Relaxed surfaces of GdSi2 (P6/mmm)

Miller indices refer to the conventional cell with roughly a = 4.1 Å, c = 4.1 Å. A slab's termination, or an adsorbate's site, needn't be the most stable one. Unless it was free, the lattice is the bulk crystal's, which may come from another functional.

A (10-11) slab with H added as an adsorbate (Gd12HSi24), relaxed in r2SCAN with the first 20 atoms held:
37
Lattice="8.1215 0 0 0 10.7396 0 0 0 21.5811" pbc="T T F"
Si 0 3.109 6.387
Si 4.061 3.109 6.387
Si 2.03 8.478 6.387
Si 6.091 8.478 6.387
Gd 2.03 5.246 7.016
Gd 6.091 5.246 7.016
Gd 0 10.616 7.016
Gd 4.061 10.616 7.016
Si 2.03 2.076 7.054
Si 6.091 2.076 7.054
Si 0 7.446 7.054
Si 4.061 7.446 7.054
Si 2.03 0.849 9.149
Si 6.091 0.849 9.149
Si 0 6.218 9.149
Si 4.061 6.218 9.149
Gd 0 3.067 9.541
Gd 4.061 3.067 9.541
Gd 2.03 8.437 9.541
Gd 6.091 8.437 9.541
Si 2.025 5.291 9.93
Si 6.097 5.291 9.93
Si 0 10.668 9.948
Si 4.061 10.666 9.936
Si 2.068 4.019 11.969
Si 6.053 4.019 11.969
Si 0 9.4 12.005
Si 4.061 9.384 12.006
Gd 2.045 0.854 12.069
Gd 6.076 0.853 12.069
Gd 0 6.259 12.059
Gd 4.061 6.258 12.068
Si 4.06 2.977 12.685
Si 2.033 8.389 12.714
Si 6.089 8.389 12.714
Si 0 3.03 12.812
H 0 3.763 14.131

A (10-11) slab with H added as an adsorbate (Gd12HSi24, net moment 0.1 μB), relaxed in r2SCAN with the first 20 atoms held:
37
Lattice="8.1215 0 0 0 10.7396 0 0 0 21.5811" pbc="T T F"
Si 0 3.109 6.387
Si 4.061 3.109 6.387
Si 2.03 8.478 6.387
Si 6.091 8.478 6.387
Gd 2.03 5.246 7.016
Gd 6.091 5.246 7.016
Gd 0 10.616 7.016
Gd 4.061 10.616 7.016
Si 2.03 2.076 7.054
Si 6.091 2.076 7.054
Si 0 7.446 7.054
Si 4.061 7.446 7.054
Si 2.03 0.849 9.149
Si 6.091 0.849 9.149
Si 0 6.218 9.149
Si 4.061 6.218 9.149
Gd 0 3.067 9.541
Gd 4.061 3.067 9.541
Gd 2.03 8.437 9.541
Gd 6.091 8.437 9.541
Si 2.03 5.296 9.923
Si 6.091 5.272 9.925
Si 4.063 10.653 9.934
Si 8.119 10.653 9.934
Si 2.03 3.931 11.898
Si 6.091 4.029 11.991
Si 4.063 9.397 12.006
Si 8.119 9.397 12.006
Gd 2.03 0.873 12.092
Gd 6.091 0.875 12.059
Gd 0.016 6.226 12.078
Gd 4.045 6.226 12.078
Si 4.083 3.016 12.735
Si 8.099 3.016 12.735
Si 2.03 8.422 12.748
Si 6.091 8.351 12.674
H 2.03 5.259 12.836

A (10-11) slab with H added as an adsorbate (Gd12HSi24, net moment 0.2 μB), relaxed in r2SCAN with the first 20 atoms held:
37
Lattice="8.1215 0 0 0 10.7396 0 0 0 21.5811" pbc="T T F"
Si 0 3.109 6.387
Si 4.061 3.109 6.387
Si 2.03 8.478 6.387
Si 6.091 8.478 6.387
Gd 2.03 5.246 7.016
Gd 6.091 5.246 7.016
Gd 0 10.616 7.016
Gd 4.061 10.616 7.016
Si 2.03 2.076 7.054
Si 6.091 2.076 7.054
Si 0 7.446 7.054
Si 4.061 7.446 7.054
Si 2.03 0.849 9.149
Si 6.091 0.849 9.149
Si 0 6.218 9.149
Si 4.061 6.218 9.149
Gd 0 3.067 9.541
Gd 4.061 3.067 9.541
Gd 2.03 8.437 9.541
Gd 6.091 8.437 9.541
Si 4.071 10.664 9.94
Si 8.111 10.664 9.94
Si 2.03 5.272 10.017
Si 6.091 5.286 9.958
Gd 2.03 0.93 12.105
Gd 6.091 0.931 12.118
Si 6.091 4.061 12.134
Gd 0.061 6.23 12.104
Gd 4 6.23 12.104
Si 4.077 9.455 12.056
Si 8.105 9.455 12.056
Si 0.081 3.08 12.508
Si 3.98 3.08 12.508
Si 2.03 8.447 12.658
Si 6.091 8.368 12.683
Si 2.03 4.18 13.407
H 2.03 3.965 14.894
